Relaxed crystal structures

CaSnO3 (Pnma), relaxed in r2SCAN+U:
{"group": "Pbnm", "cell": {"a": 5.513, "b": 5.684, "c": 7.895}, "sites": [["Ca", "4c", 0.9857, 0.0535, 0.25], ["Sn", "4b", 0, 0.5, 0], ["O", "4c", 0.1037, 0.4614, 0.25], ["O", "8d", 0.698, 0.2986, 0.0544]]}
